Relaxed structures from a DFT study of SiH4 adsorbed on hydroxylated monoclinic ZrO2(001), with 7.5 bridging OH per nm²

They can include metastable forms and reference structures, such as a clean host or a free molecule. Learned potentials proposed many of the starting structures, and made any amorphous part.

A slab (H20O72SiZr32), relaxed in r2SCAN+rVV10 with the first 36 atoms held:
125
Lattice="10.2553 0 0 0 10.4642 0 0 0 29" pbc="T T F"
H 3.344 1.965 5.001
H 8.471 1.965 5.001
H 3.344 7.197 5
H 8.47 7.197 5.002
O 3.894 1.322 5.456
O 9.021 1.323 5.457
O 3.893 6.554 5.456
O 9.021 6.554 5.457
H 0.603 0.282 5.557
H 5.73 0.278 5.562
H 0.602 5.511 5.561
H 5.73 5.51 5.561
O 4.349 3.903 5.783
O 9.478 3.904 5.783
O 4.349 9.136 5.783
O 9.477 9.136 5.783
O 1.222 0.825 6.076
O 6.349 0.824 6.078
O 1.222 6.057 6.077
O 6.349 6.056 6.077
Zr 3.026 5.014 6.702
Zr 8.153 5.014 6.702
Zr 3.026 10.246 6.702
Zr 8.154 10.246 6.702
Zr 5.121 2.435 6.93
Zr 10.249 2.435 6.93
Zr 5.122 7.667 6.93
Zr 10.249 7.667 6.93
O 1.74 3.493 7.247
O 6.868 3.492 7.246
O 1.74 8.725 7.247
O 6.868 8.724 7.247
O 3.649 1.244 8.036
O 8.777 1.244 8.037
O 3.649 6.476 8.036
O 8.777 6.476 8.037
O 4.069 3.925 8.339
O 9.195 3.924 8.34
O 4.069 9.157 8.339
O 9.196 9.156 8.338
O 0.862 1.637 8.842
O 5.989 1.638 8.844
O 0.862 6.869 8.843
O 5.989 6.87 8.844
Zr 2.497 2.799 9.24
Zr 7.623 2.8 9.242
Zr 2.496 8.031 9.24
Zr 7.624 8.032 9.241
Zr 4.758 0.224 9.676
Zr 9.886 0.224 9.675
Zr 4.76 5.455 9.677
Zr 9.887 5.456 9.675
O 1.312 4.281 9.994
O 6.439 4.281 9.998
O 1.31 9.511 9.996
O 6.438 9.512 9.996
O 3.188 1.337 10.627
O 8.315 1.337 10.629
O 3.188 6.569 10.629
O 8.315 6.569 10.628
O 3.661 3.879 10.924
O 8.787 3.879 10.927
O 3.658 9.111 10.923
O 8.786 9.111 10.922
O 0.404 0.931 11.563
O 5.532 0.931 11.565
O 0.405 6.163 11.562
O 5.531 6.162 11.568
Zr 2.091 4.991 11.877
Zr 7.223 4.995 11.882
Zr 2.091 10.225 11.876
Zr 7.219 10.225 11.877
Zr 4.353 2.425 12.313
Zr 9.474 2.422 12.314
Zr 4.344 7.654 12.314
Zr 9.475 7.654 12.312
O 0.879 3.551 12.684
O 6.009 3.558 12.694
O 0.872 8.795 12.693
O 5.997 8.793 12.692
O 2.775 1.294 13.221
O 7.895 1.298 13.225
O 2.763 6.527 13.226
O 7.897 6.531 13.224
O 3.215 3.98 13.505
O 8.347 3.987 13.517
O 3.209 9.211 13.506
O 8.337 9.214 13.503
O 5.082 1.766 14.332
O 10.212 1.752 14.322
O 5.069 6.999 14.327
O 10.205 6.995 14.316
Zr 1.723 2.773 14.607
Zr 6.85 2.787 14.621
Zr 1.716 8.016 14.614
Zr 6.84 8.015 14.612
Zr 3.81 0.219 14.858
Zr 8.932 0.217 14.859
Zr 3.801 5.451 14.861
Zr 8.932 5.462 14.874
O 0.507 4.405 15.405
O 5.633 4.432 15.426
O 0.508 9.656 15.433
O 5.638 9.661 15.432
O 2.476 1.316 15.787
O 7.605 1.321 15.791
O 7.558 6.539 15.779
O 2.471 6.556 15.797
H 1.114 4.952 15.934
H 6.252 5.025 15.894
H 1.127 10.228 15.924
H 6.256 10.231 15.927
O 2.95 3.895 16.086
O 8.085 3.901 16.1
O 2.958 9.128 16.085
O 8.089 9.117 16.081
H 3.49 3.249 16.549
H 8.634 3.246 16.538
H 3.502 8.479 16.538
H 8.639 8.469 16.531
H 10.056 6.785 17.095
H 1.319 5.347 18.308
Si 0.611 6.645 18.341
H 1.552 7.782 18.431
H 9.92 6.679 19.482

A slab (H20O72SiZr32), relaxed in r2SCAN+rVV10 with the first 36 atoms held:
125
Lattice="10.2553 0 0 0 10.4642 0 0 0 29" pbc="T T F"
H 3.344 1.965 5.001
H 8.471 1.965 5.001
H 3.344 7.197 5
H 8.47 7.197 5.002
O 3.894 1.322 5.456
O 9.021 1.323 5.457
O 3.893 6.554 5.456
O 9.021 6.554 5.457
H 0.603 0.282 5.557
H 5.73 0.278 5.562
H 0.602 5.511 5.561
H 5.73 5.51 5.561
O 4.349 3.903 5.783
O 9.478 3.904 5.783
O 4.349 9.136 5.783
O 9.477 9.136 5.783
O 1.222 0.825 6.076
O 6.349 0.824 6.078
O 1.222 6.057 6.077
O 6.349 6.056 6.077
Zr 3.026 5.014 6.702
Zr 8.153 5.014 6.702
Zr 3.026 10.246 6.702
Zr 8.154 10.246 6.702
Zr 5.121 2.435 6.93
Zr 10.249 2.435 6.93
Zr 5.122 7.667 6.93
Zr 10.249 7.667 6.93
O 1.74 3.493 7.247
O 6.868 3.492 7.246
O 1.74 8.725 7.247
O 6.868 8.724 7.247
O 3.649 1.244 8.036
O 8.777 1.244 8.037
O 3.649 6.476 8.036
O 8.777 6.476 8.037
O 4.068 3.924 8.34
O 9.196 3.925 8.339
O 4.069 9.156 8.338
O 9.196 9.157 8.339
O 0.862 1.637 8.843
O 5.989 1.637 8.843
O 0.862 6.87 8.844
O 5.989 6.869 8.843
Zr 2.495 2.801 9.242
Zr 7.624 2.799 9.24
Zr 2.496 8.033 9.24
Zr 7.624 8.031 9.241
Zr 4.758 0.224 9.675
Zr 9.886 0.224 9.676
Zr 4.759 5.456 9.675
Zr 9.887 5.455 9.677
O 1.311 4.28 9.999
O 6.44 4.281 9.994
O 1.31 9.512 9.997
O 6.438 9.512 9.996
O 3.187 1.337 10.628
O 8.316 1.337 10.627
O 3.188 6.569 10.628
O 8.316 6.569 10.629
O 3.659 3.88 10.927
O 8.788 3.879 10.924
O 3.658 9.111 10.922
O 8.785 9.111 10.923
O 0.404 0.932 11.565
O 5.531 0.931 11.563
O 0.404 6.162 11.568
O 5.532 6.163 11.562
Zr 2.095 4.995 11.882
Zr 7.218 4.991 11.877
Zr 2.092 10.225 11.877
Zr 7.219 10.225 11.876
Zr 4.346 2.422 12.314
Zr 9.48 2.425 12.313
Zr 4.347 7.654 12.312
Zr 9.472 7.654 12.314
O 0.881 3.558 12.694
O 6.006 3.551 12.684
O 0.868 8.794 12.692
O 5.999 8.795 12.693
O 2.767 1.298 13.225
O 7.902 1.295 13.221
O 2.769 6.531 13.224
O 7.89 6.527 13.226
O 3.219 3.987 13.517
O 8.342 3.98 13.505
O 3.209 9.214 13.503
O 8.337 9.212 13.506
O 5.084 1.752 14.322
O 10.21 1.766 14.332
O 5.078 6.995 14.316
O 10.196 6.998 14.327
Zr 1.721 2.787 14.621
Zr 6.85 2.773 14.606
Zr 1.712 8.015 14.611
Zr 6.843 8.017 14.614
Zr 3.804 0.217 14.858
Zr 8.937 0.219 14.858
Zr 3.804 5.462 14.875
Zr 8.928 5.451 14.861
O 0.505 4.433 15.426
O 5.634 4.404 15.406
O 0.51 9.661 15.432
O 5.635 9.656 15.433
O 2.478 1.322 15.791
O 7.602 1.316 15.787
O 2.43 6.539 15.779
O 7.599 6.557 15.797
H 6.24 4.949 15.937
H 1.124 5.026 15.894
H 1.128 10.231 15.927
H 6.254 10.228 15.924
O 2.957 3.901 16.1
O 8.076 3.896 16.086
O 2.96 9.117 16.081
O 8.085 9.129 16.084
H 3.506 3.245 16.537
H 3.51 8.47 16.532
H 8.632 8.48 16.535
H 8.615 3.25 16.55
H 4.923 6.795 17.096
H 6.436 5.355 18.31
Si 5.735 6.656 18.341
H 6.68 7.789 18.424
H 4.79 6.697 19.483

A slab (H20O72SiZr32), relaxed in r2SCAN+rVV10 with the first 36 atoms held:
125
Lattice="10.2553 0 0 0 10.4642 0 0 0 29" pbc="T T F"
H 3.344 1.965 5.001
H 8.471 1.965 5.001
H 3.344 7.197 5
H 8.47 7.197 5.002
O 3.894 1.322 5.456
O 9.021 1.323 5.457
O 3.893 6.554 5.456
O 9.021 6.554 5.457
H 0.603 0.282 5.557
H 5.73 0.278 5.562
H 0.602 5.511 5.561
H 5.73 5.51 5.561
O 4.349 3.903 5.783
O 9.478 3.904 5.783
O 4.349 9.136 5.783
O 9.477 9.136 5.783
O 1.222 0.825 6.076
O 6.349 0.824 6.078
O 1.222 6.057 6.077
O 6.349 6.056 6.077
Zr 3.026 5.014 6.702
Zr 8.153 5.014 6.702
Zr 3.026 10.246 6.702
Zr 8.154 10.246 6.702
Zr 5.121 2.435 6.93
Zr 10.249 2.435 6.93
Zr 5.122 7.667 6.93
Zr 10.249 7.667 6.93
O 1.74 3.493 7.247
O 6.868 3.492 7.246
O 1.74 8.725 7.247
O 6.868 8.724 7.247
O 3.649 1.244 8.036
O 8.777 1.244 8.037
O 3.649 6.476 8.036
O 8.777 6.476 8.037
O 4.068 3.925 8.34
O 9.197 3.925 8.339
O 4.069 9.156 8.338
O 9.196 9.157 8.339
O 0.862 1.637 8.844
O 5.989 1.638 8.844
O 0.862 6.87 8.844
O 5.988 6.871 8.844
Zr 2.495 2.801 9.241
Zr 7.624 2.8 9.24
Zr 2.496 8.032 9.24
Zr 7.624 8.031 9.24
Zr 4.758 0.224 9.675
Zr 9.885 0.224 9.675
Zr 4.758 5.456 9.676
Zr 9.888 5.455 9.677
O 1.312 4.281 9.999
O 6.441 4.284 9.991
O 1.31 9.512 9.996
O 6.438 9.511 9.995
O 3.187 1.337 10.628
O 8.315 1.337 10.627
O 3.187 6.569 10.631
O 8.316 6.568 10.629
O 3.66 3.88 10.926
O 8.789 3.878 10.921
O 3.659 9.11 10.921
O 8.785 9.11 10.923
O 0.404 0.931 11.564
O 5.529 0.927 11.563
O 0.404 6.161 11.569
O 5.53 6.16 11.567
Zr 2.096 4.995 11.883
Zr 7.219 4.99 11.875
Zr 2.092 10.225 11.876
Zr 7.218 10.223 11.876
Zr 4.347 2.423 12.312
Zr 9.48 2.425 12.311
Zr 4.347 7.655 12.315
Zr 9.471 7.653 12.313
O 6.011 3.544 12.676
O 0.883 3.556 12.691
O 0.868 8.794 12.692
O 5.998 8.793 12.695
O 2.766 1.299 13.223
O 7.904 1.292 13.219
O 2.769 6.532 13.232
O 7.889 6.526 13.224
O 3.222 3.99 13.518
O 8.344 3.979 13.501
O 3.208 9.215 13.5
O 8.336 9.21 13.507
O 5.085 1.753 14.319
O 10.209 1.766 14.332
O 5.072 7 14.33
O 10.196 6.999 14.326
Zr 1.72 2.788 14.617
Zr 6.854 2.771 14.601
Zr 1.71 8.015 14.61
Zr 6.844 8.014 14.62
Zr 3.805 0.22 14.853
Zr 8.936 0.217 14.857
Zr 3.804 5.463 14.882
Zr 8.927 5.451 14.858
O 0.506 4.434 15.422
O 5.644 4.405 15.387
O 0.506 9.661 15.432
O 5.631 9.657 15.438
O 2.479 1.325 15.788
O 7.6 1.313 15.786
O 2.417 6.537 15.79
O 7.599 6.554 15.791
H 1.125 5.035 15.881
H 6.245 4.962 15.914
H 1.127 10.231 15.923
H 6.253 10.235 15.919
O 2.958 3.896 16.098
O 8.079 3.891 16.082
O 2.951 9.125 16.07
O 8.084 9.128 16.088
H 3.502 3.233 16.531
H 8.624 3.244 16.539
H 8.631 8.476 16.534
H 3.495 8.507 16.564
H 4.891 6.296 17.099
Si 4.245 6.424 18.436
H 3.616 7.763 18.509
H 3.245 5.355 18.622
H 5.322 6.324 19.448

A slab (H20O72SiZr32), relaxed in r2SCAN+rVV10 with the first 36 atoms held:
125
Lattice="10.2553 0 0 0 10.4642 0 0 0 29" pbc="T T F"
H 3.344 1.965 5.001
H 8.471 1.965 5.001
H 3.344 7.197 5
H 8.47 7.197 5.002
O 3.894 1.322 5.456
O 9.021 1.323 5.457
O 3.893 6.554 5.456
O 9.021 6.554 5.457
H 0.603 0.282 5.557
H 5.73 0.278 5.562
H 0.602 5.511 5.561
H 5.73 5.51 5.561
O 4.349 3.903 5.783
O 9.478 3.904 5.783
O 4.349 9.136 5.783
O 9.477 9.136 5.783
O 1.222 0.825 6.076
O 6.349 0.824 6.078
O 1.222 6.057 6.077
O 6.349 6.056 6.077
Zr 3.026 5.014 6.702
Zr 8.153 5.014 6.702
Zr 3.026 10.246 6.702
Zr 8.154 10.246 6.702
Zr 5.121 2.435 6.93
Zr 10.249 2.435 6.93
Zr 5.122 7.667 6.93
Zr 10.249 7.667 6.93
O 1.74 3.493 7.247
O 6.868 3.492 7.246
O 1.74 8.725 7.247
O 6.868 8.724 7.247
O 3.649 1.244 8.036
O 8.777 1.244 8.037
O 3.649 6.476 8.036
O 8.777 6.476 8.037
O 4.068 3.927 8.339
O 9.201 3.925 8.336
O 4.068 9.155 8.336
O 9.198 9.156 8.335
O 0.86 1.639 8.842
O 5.986 1.646 8.848
O 0.863 6.87 8.847
O 5.981 6.879 8.853
Zr 2.492 2.805 9.241
Zr 7.626 2.803 9.238
Zr 2.499 8.03 9.241
Zr 7.626 8.03 9.236
Zr 4.761 0.222 9.671
Zr 9.883 0.223 9.671
Zr 4.756 5.454 9.681
Zr 9.895 5.451 9.68
O 1.317 4.286 10.005
O 6.449 4.301 9.973
O 1.311 9.511 9.99
O 6.447 9.52 9.978
O 3.184 1.338 10.623
O 8.316 1.336 10.624
O 8.317 6.568 10.632
O 3.179 6.57 10.653
O 3.659 3.884 10.921
O 8.793 3.876 10.912
O 3.658 9.105 10.917
O 8.786 9.106 10.917
O 0.408 0.926 11.553
O 5.516 0.904 11.564
O 5.515 6.138 11.584
O 0.403 6.157 11.579
Zr 2.105 4.998 11.904
Zr 7.221 4.984 11.871
Zr 2.1 10.234 11.854
Zr 7.211 10.216 11.869
Zr 4.349 2.43 12.303
Zr 9.48 2.42 12.304
Zr 4.342 7.647 12.328
Zr 9.449 7.642 12.305
O 6.04 3.503 12.625
O 0.9 3.539 12.678
O 0.865 8.796 12.687
O 6.002 8.77 12.666
O 2.769 1.295 13.211
O 7.9 1.282 13.209
O 7.881 6.518 13.224
O 2.741 6.536 13.303
O 3.249 3.977 13.514
O 8.356 3.972 13.486
O 3.21 9.22 13.492
O 8.33 9.199 13.499
O 5.072 1.771 14.305
O 10.201 1.755 14.307
O 5.056 7.034 14.326
O 10.193 6.998 14.317
Zr 1.726 2.761 14.591
Zr 6.866 2.754 14.575
Zr 6.84 8.021 14.633
Zr 1.66 8.068 14.554
Zr 3.816 0.225 14.83
Zr 8.922 0.211 14.85
Zr 8.907 5.445 14.861
Zr 3.886 5.45 14.914
O 5.739 4.456 15.234
O 0.474 4.396 15.401
O 0.509 9.7 15.402
O 5.668 9.705 15.376
H 1.153 10.398 15.683
O 2.385 1.215 15.759
O 7.594 1.312 15.781
H 1.101 5.038 15.784
O 7.615 6.576 15.795
H 6.239 4.939 15.914
O 2.282 6.497 15.88
H 6.275 10.289 15.869
O 2.993 3.803 15.98
O 2.986 9.047 15.982
O 8.067 3.88 16.07
O 8.099 9.132 16.083
H 8.604 3.25 16.557
H 8.609 8.489 16.583
H 4.245 5.883 16.805
H 2.951 3.711 16.935
H 2.674 9.211 16.879
Si 2.764 6.649 17.517
H 1.51 7.43 17.913
H 3.794 7.539 18.117
H 2.58 5.381 18.28

A slab (H20O72SiZr32), relaxed in r2SCAN+rVV10 with the first 36 atoms held:
125
Lattice="10.2553 0 0 0 10.4642 0 0 0 29" pbc="T T F"
H 3.344 1.965 5.001
H 8.471 1.965 5.001
H 3.344 7.197 5
H 8.47 7.197 5.002
O 3.894 1.322 5.456
O 9.021 1.323 5.457
O 3.893 6.554 5.456
O 9.021 6.554 5.457
H 0.603 0.282 5.557
H 5.73 0.278 5.562
H 0.602 5.511 5.561
H 5.73 5.51 5.561
O 4.349 3.903 5.783
O 9.478 3.904 5.783
O 4.349 9.136 5.783
O 9.477 9.136 5.783
O 1.222 0.825 6.076
O 6.349 0.824 6.078
O 1.222 6.057 6.077
O 6.349 6.056 6.077
Zr 3.026 5.014 6.702
Zr 8.153 5.014 6.702
Zr 3.026 10.246 6.702
Zr 8.154 10.246 6.702
Zr 5.121 2.435 6.93
Zr 10.249 2.435 6.93
Zr 5.122 7.667 6.93
Zr 10.249 7.667 6.93
O 1.74 3.493 7.247
O 6.868 3.492 7.246
O 1.74 8.725 7.247
O 6.868 8.724 7.247
O 3.649 1.244 8.036
O 8.777 1.244 8.037
O 3.649 6.476 8.036
O 8.777 6.476 8.037
O 4.068 3.925 8.34
O 9.197 3.925 8.339
O 4.069 9.156 8.338
O 9.196 9.157 8.339
O 0.862 1.637 8.844
O 5.989 1.638 8.844
O 0.862 6.87 8.844
O 5.988 6.871 8.844
Zr 2.495 2.801 9.241
Zr 7.624 2.8 9.24
Zr 2.496 8.032 9.24
Zr 7.624 8.031 9.24
Zr 4.758 0.224 9.675
Zr 9.885 0.224 9.675
Zr 4.758 5.456 9.676
Zr 9.888 5.455 9.677
O 1.313 4.281 9.999
O 6.441 4.284 9.991
O 1.31 9.512 9.996
O 6.438 9.511 9.995
O 3.187 1.337 10.628
O 8.315 1.337 10.627
O 3.187 6.569 10.631
O 8.316 6.568 10.629
O 3.659 3.88 10.926
O 8.789 3.878 10.921
O 3.659 9.11 10.921
O 8.785 9.11 10.923
O 0.404 0.931 11.564
O 5.529 0.927 11.563
O 0.404 6.161 11.569
O 5.53 6.16 11.567
Zr 2.096 4.995 11.883
Zr 7.219 4.99 11.875
Zr 2.092 10.225 11.876
Zr 7.218 10.223 11.876
Zr 4.347 2.423 12.312
Zr 9.48 2.425 12.311
Zr 4.347 7.655 12.315
Zr 9.471 7.653 12.314
O 6.011 3.544 12.676
O 0.883 3.556 12.691
O 0.868 8.794 12.692
O 5.998 8.793 12.695
O 2.767 1.299 13.223
O 7.904 1.292 13.219
O 2.769 6.532 13.232
O 7.889 6.526 13.224
O 3.222 3.99 13.518
O 8.344 3.979 13.501
O 3.208 9.215 13.5
O 8.336 9.21 13.507
O 5.085 1.753 14.319
O 10.209 1.766 14.332
O 5.072 7 14.33
O 10.196 6.999 14.326
Zr 1.721 2.788 14.617
Zr 6.854 2.771 14.601
Zr 1.711 8.015 14.61
Zr 6.844 8.014 14.619
Zr 3.805 0.22 14.853
Zr 8.936 0.217 14.857
Zr 3.804 5.463 14.883
Zr 8.927 5.451 14.858
O 0.506 4.434 15.422
O 5.644 4.405 15.388
O 0.506 9.66 15.432
O 5.632 9.657 15.437
O 2.48 1.325 15.789
O 7.6 1.312 15.786
O 2.416 6.536 15.79
O 7.599 6.554 15.791
H 1.125 5.036 15.88
H 6.246 4.962 15.913
H 1.127 10.228 15.924
H 6.253 10.235 15.919
O 2.958 3.897 16.098
O 8.08 3.89 16.082
O 2.951 9.125 16.07
O 8.084 9.128 16.088
H 3.501 3.233 16.532
H 8.624 3.244 16.539
H 8.632 8.476 16.533
H 3.493 8.507 16.567
H 4.892 6.313 17.09
Si 4.253 6.429 18.433
H 3.619 7.765 18.515
H 3.26 5.355 18.615
H 5.336 6.329 19.438

A slab (H20O72SiZr32), relaxed in r2SCAN+rVV10 with the first 36 atoms held:
125
Lattice="10.2553 0 0 0 10.4642 0 0 0 29" pbc="T T F"
H 3.344 1.965 5.001
H 8.471 1.965 5.001
H 3.344 7.197 5
H 8.47 7.197 5.002
O 3.894 1.322 5.456
O 9.021 1.323 5.457
O 3.893 6.554 5.456
O 9.021 6.554 5.457
H 0.603 0.282 5.557
H 5.73 0.278 5.562
H 0.602 5.511 5.561
H 5.73 5.51 5.561
O 4.349 3.903 5.783
O 9.478 3.904 5.783
O 4.349 9.136 5.783
O 9.477 9.136 5.783
O 1.222 0.825 6.076
O 6.349 0.824 6.078
O 1.222 6.057 6.077
O 6.349 6.056 6.077
Zr 3.026 5.014 6.702
Zr 8.153 5.014 6.702
Zr 3.026 10.246 6.702
Zr 8.154 10.246 6.702
Zr 5.121 2.435 6.93
Zr 10.249 2.435 6.93
Zr 5.122 7.667 6.93
Zr 10.249 7.667 6.93
O 1.74 3.493 7.247
O 6.868 3.492 7.246
O 1.74 8.725 7.247
O 6.868 8.724 7.247
O 3.649 1.244 8.036
O 8.777 1.244 8.037
O 3.649 6.476 8.036
O 8.777 6.476 8.037
O 4.068 3.924 8.34
O 9.197 3.925 8.339
O 4.069 9.156 8.338
O 9.196 9.157 8.339
O 0.862 1.637 8.843
O 5.989 1.638 8.843
O 0.862 6.87 8.844
O 5.989 6.87 8.843
Zr 2.495 2.801 9.241
Zr 7.624 2.799 9.24
Zr 2.496 8.033 9.24
Zr 7.624 8.031 9.24
Zr 4.758 0.224 9.675
Zr 9.886 0.224 9.675
Zr 4.759 5.456 9.675
Zr 9.887 5.455 9.677
O 1.312 4.281 9.998
O 6.44 4.282 9.993
O 1.31 9.512 9.996
O 6.438 9.512 9.995
O 3.187 1.337 10.628
O 8.316 1.337 10.627
O 3.188 6.569 10.628
O 8.316 6.569 10.629
O 3.659 3.88 10.927
O 8.789 3.879 10.924
O 3.658 9.111 10.922
O 8.786 9.111 10.923
O 0.404 0.932 11.565
O 5.531 0.93 11.563
O 0.404 6.162 11.568
O 5.532 6.162 11.562
Zr 2.095 4.995 11.882
Zr 7.218 4.991 11.876
Zr 2.092 10.225 11.877
Zr 7.219 10.225 11.875
Zr 4.347 2.422 12.314
Zr 9.48 2.426 12.313
Zr 4.347 7.654 12.312
Zr 9.472 7.654 12.314
O 0.881 3.558 12.694
O 6.007 3.55 12.683
O 0.869 8.794 12.691
O 6 8.795 12.692
O 2.767 1.298 13.225
O 7.903 1.295 13.221
O 2.769 6.532 13.224
O 7.89 6.527 13.226
O 3.219 3.987 13.517
O 8.343 3.98 13.505
O 3.21 9.214 13.502
O 8.337 9.212 13.506
O 5.084 1.752 14.322
O 10.21 1.766 14.332
O 5.077 6.996 14.316
O 10.196 6.999 14.327
Zr 1.722 2.787 14.62
Zr 6.85 2.773 14.606
Zr 1.712 8.016 14.611
Zr 6.844 8.017 14.613
Zr 3.805 0.217 14.858
Zr 8.937 0.219 14.857
Zr 3.804 5.462 14.875
Zr 8.929 5.451 14.86
O 0.505 4.433 15.425
O 5.635 4.406 15.403
O 0.51 9.662 15.432
O 5.636 9.656 15.432
O 2.478 1.322 15.791
O 7.603 1.316 15.787
O 2.429 6.54 15.779
O 7.598 6.556 15.796
H 1.124 5.026 15.893
H 6.242 4.954 15.931
H 1.128 10.232 15.925
H 6.255 10.228 15.923
O 2.958 3.901 16.099
O 8.077 3.895 16.085
O 2.961 9.117 16.081
O 8.086 9.129 16.084
H 3.505 3.245 16.538
H 8.616 3.249 16.549
H 3.511 8.469 16.53
H 8.633 8.48 16.535
H 4.925 6.771 17.096
H 6.464 5.359 18.312
Si 5.742 6.649 18.34
H 6.668 7.799 18.417
H 4.798 6.681 19.483

A slab (H20O72SiZr32), relaxed in r2SCAN+rVV10 with the first 36 atoms held:
125
Lattice="10.2553 0 0 0 10.4642 0 0 0 29" pbc="T T F"
H 3.344 1.965 5.001
H 8.471 1.965 5.001
H 3.344 7.197 5
H 8.47 7.197 5.002
O 3.894 1.322 5.456
O 9.021 1.323 5.457
O 3.893 6.554 5.456
O 9.021 6.554 5.457
H 0.603 0.282 5.557
H 5.73 0.278 5.562
H 0.602 5.511 5.561
H 5.73 5.51 5.561
O 4.349 3.903 5.783
O 9.478 3.904 5.783
O 4.349 9.136 5.783
O 9.477 9.136 5.783
O 1.222 0.825 6.076
O 6.349 0.824 6.078
O 1.222 6.057 6.077
O 6.349 6.056 6.077
Zr 3.026 5.014 6.702
Zr 8.153 5.014 6.702
Zr 3.026 10.246 6.702
Zr 8.154 10.246 6.702
Zr 5.121 2.435 6.93
Zr 10.249 2.435 6.93
Zr 5.122 7.667 6.93
Zr 10.249 7.667 6.93
O 1.74 3.493 7.247
O 6.868 3.492 7.246
O 1.74 8.725 7.247
O 6.868 8.724 7.247
O 3.649 1.244 8.036
O 8.777 1.244 8.037
O 3.649 6.476 8.036
O 8.777 6.476 8.037
O 4.068 3.924 8.34
O 9.197 3.925 8.339
O 4.069 9.156 8.338
O 9.196 9.157 8.339
O 0.862 1.637 8.843
O 5.989 1.637 8.843
O 0.862 6.869 8.844
O 5.989 6.869 8.843
Zr 2.495 2.8 9.241
Zr 7.624 2.799 9.24
Zr 2.496 8.032 9.24
Zr 7.624 8.031 9.24
Zr 4.758 0.224 9.675
Zr 9.886 0.224 9.676
Zr 4.759 5.456 9.675
Zr 9.887 5.455 9.677
O 1.311 4.28 9.999
O 6.44 4.282 9.994
O 1.31 9.512 9.997
O 6.438 9.512 9.995
O 3.187 1.337 10.628
O 8.316 1.337 10.627
O 3.188 6.569 10.628
O 8.316 6.569 10.629
O 3.659 3.879 10.927
O 8.789 3.878 10.924
O 3.658 9.111 10.922
O 8.786 9.111 10.923
O 0.404 0.931 11.565
O 5.531 0.93 11.563
O 0.404 6.162 11.568
O 5.532 6.162 11.562
Zr 2.095 4.994 11.882
Zr 7.218 4.991 11.877
Zr 2.092 10.225 11.877
Zr 7.219 10.225 11.876
Zr 4.347 2.422 12.314
Zr 9.48 2.425 12.313
Zr 4.348 7.654 12.312
Zr 9.472 7.654 12.314
O 0.881 3.558 12.694
O 6.007 3.551 12.684
O 0.869 8.793 12.692
O 5.999 8.795 12.693
O 2.767 1.298 13.225
O 7.903 1.294 13.221
O 2.769 6.531 13.224
O 7.89 6.527 13.226
O 3.219 3.987 13.517
O 8.343 3.98 13.505
O 3.21 9.214 13.502
O 8.337 9.211 13.506
O 5.084 1.752 14.322
O 10.21 1.766 14.332
O 5.078 6.995 14.317
O 10.197 6.998 14.327
Zr 1.722 2.787 14.621
Zr 6.85 2.773 14.606
Zr 1.712 8.015 14.611
Zr 6.844 8.016 14.614
Zr 3.805 0.216 14.858
Zr 8.937 0.219 14.858
Zr 3.804 5.461 14.874
Zr 8.929 5.451 14.861
O 0.505 4.432 15.425
O 5.635 4.405 15.405
O 0.51 9.661 15.432
O 5.636 9.656 15.433
O 2.478 1.321 15.791
O 7.603 1.316 15.787
O 2.431 6.539 15.779
O 7.599 6.556 15.797
H 1.125 5.026 15.893
H 6.242 4.952 15.934
H 1.128 10.231 15.926
H 6.255 10.229 15.923
O 2.958 3.9 16.099
O 8.078 3.895 16.086
O 2.961 9.117 16.081
O 8.086 9.128 16.084
H 3.506 3.245 16.537
H 8.617 3.248 16.549
H 3.51 8.469 16.532
H 8.631 8.479 16.536
H 4.927 6.793 17.1
H 6.436 5.342 18.308
Si 5.738 6.645 18.345
H 6.687 7.775 18.435
H 4.793 6.684 19.487
